Relaxed structures: amorphous SiO2/HfO2 with an oxide layer of 75% Ti and 25% Pa

Each slab has the added oxide between SiO2 below and HfO2 above. Learned potentials melted, quenched and relaxed it. DFT then relaxed only its middle, for up to 12 steps.

A slab (Hf24O113Pa2Si24Ti6), relaxed in r2SCAN:
169
Lattice="10.5 0 0 0 10.5 0 0 0 29" pbc="T T F"
O 3.967 4.629 5.071
O 3.258 1.998 5.306
O 1.226 3.705 5.362
O 4.621 7.228 5.404
Si 2.859 3.557 5.666
O 6.643 5.344 5.734
Si 5.016 5.669 5.818
O 9.648 1.973 6.134
O 9.304 4.615 6.114
O 6.356 9.007 6.068
O 3.869 9.921 6.123
O 8.404 7.239 6.172
Si 10.417 3.417 6.344
Si 4.815 8.59 6.338
O 8.76 9.915 6.295
Si 8.084 5.656 6.499
Si 3.644 0.997 6.553
Si 7.81 8.662 6.7
Si 8.967 0.831 7.083
O 5.014 1.647 7.141
O 2.965 3.715 7.277
O 4.716 5.544 7.396
O 7.546 1.38 7.641
O 2.458 1.23 7.695
O 0.539 3.223 7.863
O 4.599 8.04 7.867
O 8.011 5.58 8.127
O 2.336 6.853 8.051
Si 2.073 2.758 8.229
Si 6.07 1.26 8.288
Si 3.93 6.607 8.293
O 7.625 8.585 8.333
O 9.85 0.458 8.377
O 5.637 10.237 8.657
O 10.43 6.488 8.851
O 0.984 8.976 8.943
Si 1.238 7.391 9.111
Si 9.058 5.766 9.344
Si 6.492 9.041 9.419
O 5.992 2.322 9.494
Si 0.001 10.099 9.568
O 2.417 2.933 9.815
O 3.997 6.115 9.805
O 9.278 4.321 10.087
O 5.844 7.738 10.091
O 6.09 4.978 10.208
O 9.535 9.13 10.411
O 8.392 6.705 10.463
O 1.756 7.23 10.64
O 0.475 0.716 10.679
Si 5.977 3.436 10.652
O 7.088 9.773 10.745
Si 5.383 6.358 10.805
Si 2.91 3.317 11.329
O 4.538 3.299 11.416
Si 8.444 9.435 11.55
O 7.304 3.213 11.598
Si 8.816 3.843 11.577
O 2.283 4.828 11.689
Si 2.654 6.433 11.702
O 4.25 6.633 12.021
Si 10.24 1.127 12.096
O 9.865 2.73 12.129
Si 8.123 6.607 12.05
O 6.52 6.333 12.23
O 8.843 0.311 12.278
O 8.874 5.212 12.523
O 8.443 8.13 12.544
O 2.328 2.542 12.62
O 2.062 6.983 13.148
O 0.623 0.616 13.332
O 3.04 10.001 13.551
O 3.794 4.965 14.035
Ti 2.212 1.032 14.135
Ti 2.824 8.331 14.206
Pa 1.77 4.429 14.322
Pa 5.52 5.958 14.4
O 4.462 7.775 14.525
O 7.477 6.804 14.669
O 3.48 2.374 14.947
O 0.825 2.623 14.888
O 0.277 5.979 14.956
O 8.742 0.747 15.386
O 6.14 1.476 15.507
O 1.918 8.188 15.825
O 2.016 0.379 15.861
O 5.572 4.144 15.875
Si 7.284 0.481 16.009
Ti 10.027 1.949 16.026
O 6.693 9.443 16.008
Ti 4.715 2.425 16.166
O 2.25 4.643 16.224
Ti 0.37 7.201 16.213
Ti 7.473 7.63 16.268
O 9.212 3.418 16.408
O 9.303 8.19 16.382
O 5.811 6.708 16.497
O 4.344 0.786 17.529
O 10.461 0.944 17.585
O 7.859 6.049 17.633
Hf 2.37 9.972 17.559
O 7.495 0.651 17.683
O 0.462 6.108 17.739
Hf 5.846 5.016 17.77
O 4.125 3.308 17.891
O 3.956 5.853 18.026
O 3.966 8.73 17.974
O 0.652 8.862 18.089
O 0.587 3.483 18.195
O 7.363 3.587 18.219
Hf 9.249 4.513 18.215
O 7.5 8.61 18.208
Hf 2.365 4.578 18.271
Hf 5.72 9.763 18.263
Hf 9.293 9.787 18.288
O 2.214 0.775 19.119
Hf 4.088 1.937 19.449
Hf 0.488 1.918 19.457
Hf 7.433 2.027 19.517
O 5.925 6.055 19.545
Hf 3.971 7.243 19.506
Hf 0.613 7.27 19.539
Hf 7.646 7.078 19.567
O 5.798 0.684 19.663
O 9.21 0.7 19.716
O 2.171 5.964 19.73
O 9.343 5.959 19.743
O 2.397 3.192 19.933
O 9.238 3.225 19.907
O 5.662 8.54 19.945
O 9.342 8.519 19.934
O 5.697 3.155 20.03
O 2.308 8.45 20.016
O 0.523 2.077 21.623
O 4.027 2.077 21.628
O 7.524 2.079 21.626
O 0.525 7.326 21.623
O 4.027 7.327 21.626
O 7.52 7.328 21.628
O 0.527 4.602 21.818
O 4.028 4.604 21.819
O 7.522 4.605 21.82
O 0.525 9.854 21.818
O 4.028 9.854 21.819
O 7.523 9.856 21.818
Hf 2.277 3.488 22.106
Hf 5.775 3.487 22.11
Hf 9.274 3.488 22.108
Hf 2.275 8.74 22.105
Hf 5.776 8.737 22.109
Hf 9.274 8.739 22.107
Hf 0.526 0.827 23.208
Hf 4.028 0.823 23.21
Hf 7.526 0.825 23.21
Hf 0.527 6.074 23.207
Hf 4.027 6.074 23.21
Hf 7.524 6.073 23.212
O 2.272 2.12 23.58
O 5.779 2.118 23.586
O 9.277 2.118 23.583
O 2.278 4.926 23.633
O 5.774 4.924 23.641
O 9.275 4.924 23.634
O 2.273 7.368 23.576
O 5.775 7.367 23.584
O 9.277 7.365 23.578
O 2.278 10.178 23.631
O 5.776 10.175 23.637
O 9.274 10.176 23.634

A slab (Hf24O113Pa2Si24Ti6), relaxed in r2SCAN:
169
Lattice="10.5 0 0 0 10.5 0 0 0 30" pbc="T T F"
O 2.502 4.258 5.419
O 5.231 5.897 5.641
O 10.445 3.09 5.837
Si 3.899 4.96 6.068
O 7.493 2.953 6.262
O 7.966 6.501 6.298
Si 1.437 3.488 6.432
O 4.702 3.563 6.396
Si 9.06 3.06 6.777
Si 6.396 6.218 6.785
O 0.376 6.528 6.81
O 3.147 6.063 7.041
O 2.119 2.193 7.096
Si 6.14 3.351 7.145
Si 9.309 6.097 7.18
O 9.16 4.525 7.422
O 5.918 7.503 7.64
O 6.425 4.864 7.722
Si 1.668 5.991 7.731
O 9.197 1.808 7.811
O 1.319 4.409 7.792
O 5.834 2.175 8.215
O 5.696 10.062 8.379
O 3.481 0.656 8.461
Si 2.323 1.757 8.648
O 9.209 6.753 8.629
Si 6.169 8.598 8.8
Si 5.029 0.92 8.879
O 7.749 8.847 8.991
O 0.892 1.212 9.17
O 1.892 6.64 9.211
Si 9.854 1.72 9.293
Si 9.013 8.037 9.601
O 10.401 8.869 9.794
O 10.186 3.174 10.007
O 2.822 2.297 10.148
O 5.354 8.04 10.133
O 8.993 1.003 10.446
O 4.928 0.884 10.501
O 2.479 10.072 10.582
O 8.649 4.927 10.802
Si 2.01 6.408 10.779
O 3.587 6.026 10.918
Si 1.094 9.273 10.909
Si 3.354 0.917 10.971
Si 10.117 4.301 11.143
O 0.928 5.262 11.117
O 8.483 7.473 11.052
Si 4.939 6.891 11.227
O 6.261 5.936 11.297
O 1.623 7.829 11.461
Si 7.841 6.059 11.572
Si 9.314 0.407 11.941
O 0.324 10.301 11.894
O 8.176 9.798 12.098
O 3.302 0.948 12.581
O 9.975 4 12.74
O 4.584 7.412 12.723
O 4.946 2.981 12.993
O 8.2 6.201 13.16
O 9.263 1.298 13.314
Hf 8.297 8.438 13.449
O 10.32 8.198 13.522
Si 3.814 2.047 13.644
O 2.426 6.479 14.049
Si 4.029 6.579 14.016
O 6.405 8.732 14.133
O 2.436 2.751 14.201
Ti 9.295 4.773 14.238
O 4.892 5.261 14.264
Hf 5.793 3.619 14.719
O 7.752 4.081 14.818
Si 9.147 0.76 14.875
Hf 0.932 7.531 14.883
O 8.663 9.739 14.921
O 4.655 1.689 15.028
O 9.956 6.199 15.304
O 10.255 3.486 15.417
O 4.467 7.437 15.37
O 0.143 0.871 15.624
Si 5.889 8.265 15.551
Ti 1.496 2.584 15.724
O 8.138 1.677 15.761
O 2.321 8.816 15.8
O 7.082 7.24 16.064
O 2.519 1.19 16.601
O 10.387 8.527 16.554
Ti 8.921 3.114 16.67
O 5.343 3.523 16.655
O 2.136 3.786 16.842
O 5.352 9.118 16.813
Hf 1.23 10.108 16.901
Ti 4.462 1.958 17
O 8.812 4.905 17.235
Pa 8.801 7.187 17.2
Ti 3.485 7.892 17.177
O 2.802 6.319 17.406
O 5.694 0.963 17.716
O 9.738 2.562 18.138
O 2.272 8.892 18.299
O 10.245 6.714 18.639
O 3.7 2.696 18.714
Hf 2.636 4.574 18.66
O 7.616 8.623 18.698
O 4.574 7.924 18.806
Hf 5.793 9.684 18.836
O 1.067 0.257 18.899
O 7.581 6.038 19.047
O 7.51 3.481 19.13
O 4.529 5.258 19.201
O 0.768 4.167 19.269
Hf 9.312 4.677 19.257
O 3.911 10.444 19.406
Ti 6.174 4.766 19.704
Si 2.361 9.944 19.697
O 2.346 6.178 20.225
O 6.108 0.791 20.271
Pa 0.576 2.044 20.27
O 9.325 0.931 20.405
Hf 4.112 1.798 20.477
Hf 7.648 1.994 20.517
Hf 4.234 6.966 20.498
Hf 0.518 7.175 20.518
Hf 7.729 7.503 20.496
O 2.241 8.708 20.829
O 2.309 0.745 20.878
O 2.522 3.27 20.891
O 5.786 3.325 20.935
O 9.354 3.38 20.939
O 9.428 5.987 20.876
O 9.472 8.548 20.923
O 5.929 8.601 20.859
O 6.05 6.046 21.005
O 0.646 2.215 22.581
O 4.143 2.215 22.582
O 7.645 2.217 22.581
O 0.647 7.465 22.583
O 4.145 7.465 22.584
O 7.648 7.466 22.584
O 0.652 4.742 22.778
O 4.15 4.741 22.778
O 7.651 4.744 22.775
O 0.65 9.991 22.777
O 4.149 9.991 22.778
O 7.65 9.992 22.775
Hf 2.4 3.626 23.067
Hf 5.9 3.628 23.065
Hf 9.4 3.629 23.065
Hf 2.399 8.877 23.069
Hf 5.899 8.879 23.067
Hf 9.399 8.878 23.068
Hf 0.65 0.964 24.165
Hf 4.15 0.964 24.166
Hf 7.651 0.964 24.164
Hf 0.652 6.213 24.168
Hf 4.152 6.211 24.168
Hf 7.652 6.213 24.167
O 2.396 2.256 24.54
O 5.897 2.258 24.537
O 9.397 2.258 24.537
O 2.397 7.506 24.543
O 5.898 7.507 24.539
O 9.4 7.508 24.541
O 2.403 5.065 24.593
O 5.903 5.066 24.591
O 9.401 5.066 24.591
O 2.401 10.315 24.592
O 5.902 10.316 24.59
O 9.4 10.316 24.591

A slab (Hf24O113Pa2Si24Ti6), relaxed in r2SCAN:
169
Lattice="10.5 0 0 0 10.5 0 0 0 29" pbc="T T F"
O 4.016 4.548 5.225
O 1.372 5.433 5.344
O 9.2 5.596 5.297
O 5.059 8.904 5.306
O 6.581 5.103 5.431
O 3.246 7.139 5.404
O 7.426 7.683 5.47
O 7.062 10.428 5.543
O 5.934 2.507 5.589
O 8.515 2.015 5.692
O 2.529 9.743 5.683
Si 2.9 5.617 5.812
O 0.161 3.307 5.865
Si 5.436 4.038 5.896
Si 7.759 6.128 5.879
O 0.315 0.647 5.995
Si 0.003 4.905 6.018
Si 3.629 8.592 5.976
Si 6.535 8.962 5.972
Si 7.073 1.446 6.122
Si 9.963 1.967 6.395
Si 1.467 10.311 6.768
O 2.956 5.472 7.438
O 5.168 4.098 7.512
O 7.894 6.068 7.49
O 0.84 8.974 7.486
O 10.377 5.223 7.617
O 3.792 8.636 7.612
O 6.391 8.9 7.611
O 7.075 1.338 7.741
O 2.117 0.875 7.842
O 9.82 1.981 8.015
O 5.305 6.587 7.971
Si 4.356 5.309 8.236
O 4.625 1.343 8.32
Si 5.158 8.145 8.353
Si 9.157 5.873 8.47
Si 10.458 8.72 8.846
O 9.618 7.359 8.899
Si 3.202 1.17 8.992
Si 6.13 1.796 8.985
O 9.435 9.991 9.001
Si 9.685 1.064 9.353
O 6.77 3.276 9.354
O 3.895 4.976 9.742
O 8.548 5.008 9.679
O 2.857 2.508 9.921
O 5.232 8.281 9.935
O 3.209 0.003 10.094
O 0.989 8.601 10.083
O 8.48 1.749 10.244
O 0.487 1.059 10.279
Si 8.173 3.538 10.319
O 6.132 1.089 10.492
Si 3.139 3.916 10.707
O 9.744 3.537 11.044
O 3.073 7.473 11.228
O 1.7 4.386 11.316
Si 4.645 7.801 11.362
Hf 1.937 0.518 11.46
Si 1.565 8.02 11.485
O 7.181 3.48 11.809
O 4.195 3.71 11.925
O 5.42 6.45 11.883
Ti 7.207 1.542 11.961
Si 0.477 3.558 12.015
O 0.671 6.93 12.234
O 4.868 9.09 12.308
O 1.62 9.368 12.405
Ti 5.59 4.733 12.509
O 1.336 2.212 12.575
O 3.436 0.834 13.041
O 8.791 1.582 13.143
O 6.074 0.809 13.158
Si 4.762 10.344 13.302
O 10.262 3.87 13.5
O 2.722 5.835 13.767
Ti 0.876 6.631 14.067
Si 9.583 2.493 14.197
O 5.294 4.754 14.206
Ti 2.248 1.777 14.312
O 9.646 6.416 14.5
O 4.559 9.734 14.765
O 1.434 8.084 14.911
O 0.416 1.953 15.048
O 3.197 2.918 15.231
O 8.68 3.101 15.412
O 2.181 0.38 15.492
Pa 3.357 5.146 15.483
O 1.185 5.291 15.678
Hf 3.005 8.988 15.697
O 9.796 10.202 15.664
O 7.663 8.406 15.786
Hf 9.567 5.036 15.86
O 3.857 7.175 16.164
O 7.722 5.505 16.265
Si 8.422 9.673 16.35
Ti 0.591 0.538 16.617
O 7.532 0.542 16.591
Hf 7.514 7.092 17.353
O 1.169 9.456 17.441
Pa 7.908 2.39 17.616
O 9.742 6.493 17.575
O 3.614 9.407 17.561
O 2.948 4.399 17.684
O 5.68 6.044 17.67
O 9.418 3.866 17.769
O 8.975 9.006 17.829
O 5.786 3.208 17.874
O 9.814 1.127 18.006
O 2.12 1.379 18.094
O 6.078 8.57 18.084
Hf 3.82 2.589 18.234
O 2.191 7.081 18.224
Hf 4.343 7.505 18.191
Ti 0.481 7.709 18.351
Hf 2.56 10.18 19.076
O 4.398 0.892 19.189
O 7.476 0.954 19.232
Hf 5.938 4.912 19.32
O 7.652 6.164 19.278
Hf 9.422 5.075 19.411
Hf 5.923 10.036 19.439
Hf 2.273 5.297 19.468
Hf 9.181 10.239 19.451
O 4.19 6.132 19.701
O 7.702 3.689 19.776
O 0.443 6.501 19.786
O 0.582 9.202 19.785
O 4.03 3.618 19.883
O 0.717 3.955 19.866
O 4.137 8.905 19.905
O 7.677 9.051 20.014
O 2.394 4.919 21.523
O 5.896 4.92 21.523
O 9.394 4.919 21.522
O 2.393 10.171 21.535
O 5.896 10.17 21.533
O 9.393 10.171 21.538
O 2.395 2.39 21.722
O 5.892 2.391 21.723
O 9.393 2.392 21.724
O 2.394 7.645 21.727
O 5.893 7.644 21.726
O 9.394 7.644 21.728
Hf 0.644 3.505 22.004
Hf 4.143 3.504 22.006
Hf 7.642 3.506 22.005
Hf 0.644 8.759 22.02
Hf 4.145 8.757 22.017
Hf 7.644 8.758 22.018
Hf 2.394 0.922 23.117
Hf 5.893 0.919 23.116
Hf 9.392 0.923 23.118
Hf 2.393 6.167 23.109
Hf 5.893 6.167 23.109
Hf 9.393 6.165 23.109
O 0.644 2.067 23.534
O 4.142 2.065 23.537
O 7.641 2.067 23.535
O 0.643 4.871 23.479
O 4.145 4.87 23.48
O 7.646 4.872 23.479
O 0.644 7.311 23.538
O 4.142 7.311 23.539
O 7.641 7.312 23.538
O 0.645 10.125 23.494
O 4.148 10.123 23.491
O 7.642 10.124 23.494

A slab (Hf24O113Pa2Si24Ti6), relaxed in r2SCAN:
169
Lattice="10.5 0 0 0 10.5 0 0 0 29" pbc="T T F"
O 4.233 2.712 5.243
O 6.726 3.791 5.173
O 1.91 1.123 5.633
O 9.252 4.657 5.669
O 4.84 5.424 5.837
Si 5.255 3.833 5.858
O 0.233 6.815 5.986
O 0.331 9.541 6.008
Si 3.357 1.663 6.159
Si 7.985 3.82 6.201
O 4.16 0.255 6.387
O 8.288 2.269 6.52
O 8.543 8.26 6.462
Si 10.364 5.351 6.625
Si 10.164 8.204 6.621
Si 1.011 0.326 6.734
O 1.026 4.237 6.767
O 6.202 9.382 6.861
O 4.175 7.852 6.993
Si 4.406 6.244 7.203
Si 4.647 9.438 7.24
O 10.489 1.35 7.439
O 2.946 2.609 7.44
O 5.408 3.419 7.455
Si 7.622 9.087 7.515
O 7.623 4.59 7.591
O 3.037 5.492 7.593
Si 8.918 1.454 7.758
Si 2.288 4.052 7.769
O 8.337 10.475 7.851
O 1.908 10.267 7.958
O 9.9 5.67 8.157
O 10.433 8.205 8.235
Si 6.268 4.406 8.444
O 5.475 5.844 8.411
O 4.267 9.809 8.781
O 7.386 8.302 8.9
O 8.599 2.178 9.155
Si 10.288 6.881 9.163
Si 2.779 10.109 9.296
O 1.895 4.046 9.395
O 6.577 3.804 9.882
O 1.145 6.768 10.038
O 2.553 0.979 10.086
O 9.134 6.978 10.25
Si 8.061 8.166 10.349
O 2.489 8.905 10.315
Si 7.636 2.663 10.367
O 8.665 9.624 10.701
O 6.732 1.473 10.958
Si 2.125 4.313 10.992
Si 1.514 7.933 11.123
O 3.437 5.27 11.254
O 8.572 3.282 11.517
O 7.137 7.557 11.519
Si 2.098 1.345 11.579
O 2.437 2.906 11.739
O 0.287 8.742 11.726
O 0.478 1.094 11.846
O 0.97 4.91 12.024
O 5.853 9.739 11.956
Ti 9.746 10.202 12.074
Si 6.643 0.62 12.331
O 2.188 7.251 12.437
O 4.759 7.314 12.361
Si 3.53 6.318 12.488
Si 6.051 8.243 12.483
O 2.949 0.522 12.663
O 8.163 0.378 12.894
Si 8.627 3.653 13.085
O 8.799 5.289 13.227
O 5.611 1.289 13.389
O 10.092 3.173 13.684
O 7.437 3.059 13.942
O 3.461 5.606 13.945
Pa 0.483 5.487 14.028
O 6.625 8.209 14.006
O 0.045 10.16 13.986
O 9.692 7.682 14.122
Ti 3.958 0.955 14.153
Ti 0.319 1.532 14.374
Hf 7.903 6.623 14.69
O 2.079 1.632 14.894
O 6.295 5.411 14.969
Si 0.003 8.826 14.976
O 4.186 9.953 15.055
O 1.472 8.203 15.291
O 4.469 2.404 15.399
O 1.355 4.281 15.392
Ti 4.617 5.804 15.45
O 9.555 5.659 15.646
Hf 6.588 2.467 15.675
O 6.859 0.566 15.786
O 4.519 7.513 15.844
O 10.036 1.496 15.889
Hf 6.173 9.236 16.031
O 7.645 7.769 16.259
O 9.773 9.332 16.335
Hf 2.71 2.975 16.36
O 8.233 3.507 16.489
Hf 2.967 8.809 16.6
O 3.788 4.679 16.668
O 4.78 9.463 17.442
O 1.78 10.228 17.441
Pa 9.716 4.323 17.524
O 0.999 2.668 17.706
Hf 10.392 0.714 17.774
O 6.097 2.846 17.763
O 0.707 5.67 17.824
Ti 8.729 8.53 17.823
O 5.779 5.68 17.949
O 7.2 9.48 18.012
O 3.514 2.527 18.157
O 2.598 7.717 18.245
Ti 4.816 4.185 18.395
O 8.914 1.782 18.6
O 8.595 6.889 18.596
O 9.966 9.517 18.796
O 8.309 4.349 19.209
Hf 5.493 9.596 19.335
Hf 7.273 2.507 19.432
O 3.283 4.638 19.445
Hf 1.832 6.096 19.401
Hf 2.038 2.756 19.54
Hf 7.034 6.023 19.48
Hf 1.757 9.437 19.464
O 3.593 9.972 19.595
O 1.014 0.924 19.786
O 6.101 0.897 19.983
O 5.905 4.183 20.009
O 0.769 4.261 19.979
O 5.935 7.721 19.997
O 0.87 7.705 20.103
O 1.988 9.53 21.649
O 7.237 9.535 21.648
O 1.992 2.539 21.652
O 7.242 2.542 21.651
O 1.989 6.03 21.653
O 7.241 6.032 21.653
O 9.963 2.533 21.846
O 9.962 6.032 21.849
O 4.709 9.528 21.846
O 9.961 9.534 21.84
O 4.714 2.532 21.852
O 4.712 6.03 21.852
Hf 0.575 0.783 22.131
Hf 5.823 0.78 22.133
Hf 0.578 4.283 22.136
Hf 5.829 4.282 22.139
Hf 0.575 7.782 22.132
Hf 5.823 7.78 22.135
Hf 3.239 2.529 23.239
Hf 8.49 2.531 23.235
Hf 3.238 6.027 23.24
Hf 8.49 6.032 23.238
Hf 3.237 9.526 23.236
Hf 8.489 9.532 23.231
O 1.941 0.784 23.605
O 7.192 0.786 23.605
O 1.945 4.282 23.613
O 7.196 4.285 23.614
O 1.941 7.779 23.608
O 7.193 7.787 23.606
O 4.382 0.774 23.658
O 9.634 0.78 23.656
O 4.387 4.278 23.665
O 9.637 4.281 23.659
O 4.383 7.779 23.663
O 9.634 7.785 23.657

A slab (Hf24O113Pa2Si24Ti6), relaxed in r2SCAN:
169
Lattice="10.5 0 0 0 10.5 0 0 0 30" pbc="T T F"
O 2.177 1.953 5.443
O 4.917 3.121 5.705
O 10.025 1.533 5.861
O 7.594 2.522 5.957
O 1.139 9.95 5.963
O 7.888 10.375 6.09
Si 1.027 1.058 6.221
Si 3.613 2.255 6.216
O 4.228 0.771 6.39
Si 8.544 1.323 6.506
Si 6.32 3.353 6.542
O 6.665 4.953 6.549
O 7.317 7.693 6.487
O 0.892 7.412 6.702
O 9.104 5.886 6.823
O 3.289 8.769 6.841
O 0.946 4.78 7.044
Si 1.653 8.799 7.01
Si 7.544 6.204 7.13
Si 7.343 9.203 7.09
Si 0.102 6.146 7.351
Si 4.272 9.977 7.359
O 3.107 3.1 7.516
O 5.803 9.532 7.482
O 1.308 1.248 7.827
O 6.145 2.661 8.02
Si 2.081 4.221 8.051
O 8.712 1.345 8.15
O 3.034 5.487 8.407
O 8.376 9.32 8.37
O 1.35 9.315 8.552
O 3.615 0.023 8.744
O 7.179 6.339 8.709
Si 2.012 0.276 8.938
O 10.498 6.438 8.931
Si 8.544 0.18 9.274
O 5.082 4.504 9.399
Si 5.603 3 9.541
O 1.557 3.699 9.48
Si 4.014 5.665 9.643
O 4.832 7.057 9.714
Si 6.425 6.886 10.022
O 7.15 0.323 10.085
O 4.45 2.122 10.297
O 9.738 0.172 10.36
O 2.017 0.888 10.422
O 8.822 4.912 10.371
Si 10.045 5.979 10.466
O 7.11 8.227 10.531
O 6.864 3.147 10.571
Si 1.923 4.293 10.961
O 3.125 5.404 10.961
Si 7.518 4.486 11.219
O 6.559 5.797 11.215
Si 6.938 9.663 11.212
Si 3.169 1.695 11.257
O 0.607 5.111 11.343
O 9.666 7.233 11.47
O 5.455 9.78 11.715
O 2.431 3.034 11.828
Si 9.491 0.366 11.973
O 8.893 1.847 12.329
O 8.126 9.929 12.307
O 3.64 0.845 12.546
O 7.673 4.192 12.806
O 0.264 0.081 12.871
Si 4.496 10.022 12.986
O 1.087 6.964 13.112
Si 10.007 7.314 13.09
O 3.61 8.687 13.139
Ti 2.77 7.124 13.702
O 3.428 5.398 13.82
Pa 7.516 2.137 13.872
O 8.936 6.364 13.911
O 9.913 8.595 14.132
O 5.511 10.398 14.196
O 6.153 6.84 14.292
Ti 7.239 5.456 14.351
O 5.744 4.176 14.501
O 0.891 2.052 14.696
Hf 0.284 10.467 14.908
Si 4.211 4.58 14.978
O 8.915 0.873 15.091
O 8.633 3.364 15.069
O 2.473 7.664 15.341
O 6.32 1.878 15.556
O 2.263 0.155 15.713
O 3.369 3.345 15.671
Ti 1.831 2.16 16.079
O 4.494 5.768 16.123
Ti 5.832 7.337 16.134
Pa 9.319 7.473 16.135
O 7.236 8.632 16.13
O 7.494 5.857 16.205
Hf 5.981 10.305 16.173
O 4.653 8.749 16.302
O 0.038 6.115 16.375
O 0.539 8.95 16.486
Ti 9.261 2.344 16.561
Ti 2.388 8.906 16.666
O 0.193 0.97 17.02
O 0.319 3.333 16.971
O 4.637 0.936 17.32
O 7.426 0.8 17.444
O 7.919 3.286 17.491
Hf 6.048 2.471 17.569
O 5.851 6.948 18.046
O 2.808 7.445 17.983
Hf 4.028 5.64 18.119
O 5.643 4.316 18.236
O 8.778 7.053 18.224
O 2.435 4.636 18.253
Hf 7.656 5.249 18.3
O 2.426 10.023 18.475
O 5.928 9.644 18.797
O 9.364 9.659 18.753
Hf 0.68 4.064 18.866
Hf 0.536 0.399 19.097
O 9.298 4.599 19.127
Hf 4.24 0.178 19.227
Hf 7.729 0.148 19.34
O 1.767 2.172 19.276
O 5.821 1.739 19.483
O 9.343 1.667 19.468
Hf 2.347 7.818 19.912
Hf 5.884 7.821 19.911
Hf 9.457 7.862 19.91
O 0.701 6.215 20.026
O 7.233 6.092 20.112
O 4.07 6.257 20.074
O 0.704 8.927 20.128
O 4.071 8.867 20.263
O 7.652 8.757 20.369
O 7.506 3.528 21.025
O 0.535 3.599 20.957
O 4.025 3.553 20.991
O 3.904 1.005 21.128
O 0.6 0.976 21.207
O 7.558 1.006 21.238
Hf 2.286 2.533 21.388
Hf 9.235 2.542 21.378
Hf 5.771 2.604 21.438
O 2.268 7.007 21.826
O 5.77 7.006 21.821
O 9.282 7.002 21.825
Hf 0.539 5.469 22.025
Hf 4.039 5.472 22.023
Hf 7.544 5.47 22.023
O 2.288 4.484 22.522
O 5.79 4.486 22.52
O 9.288 4.479 22.53
O 2.273 9.577 22.503
O 5.778 9.579 22.491
O 9.273 9.573 22.506
Hf 4.02 0.178 23.04
Hf 0.518 0.175 23.05
Hf 7.521 0.177 23.052
O 2.278 1.513 23.205
O 5.777 1.513 23.207
O 9.279 1.51 23.223
Hf 2.275 7.909 23.632
Hf 5.776 7.914 23.627
Hf 9.279 7.906 23.633
O 0.529 6.655 23.77
O 4.029 6.659 23.764
O 7.529 6.661 23.761
O 4.031 9.1 24.343
O 0.525 9.095 24.352
O 7.518 9.098 24.352
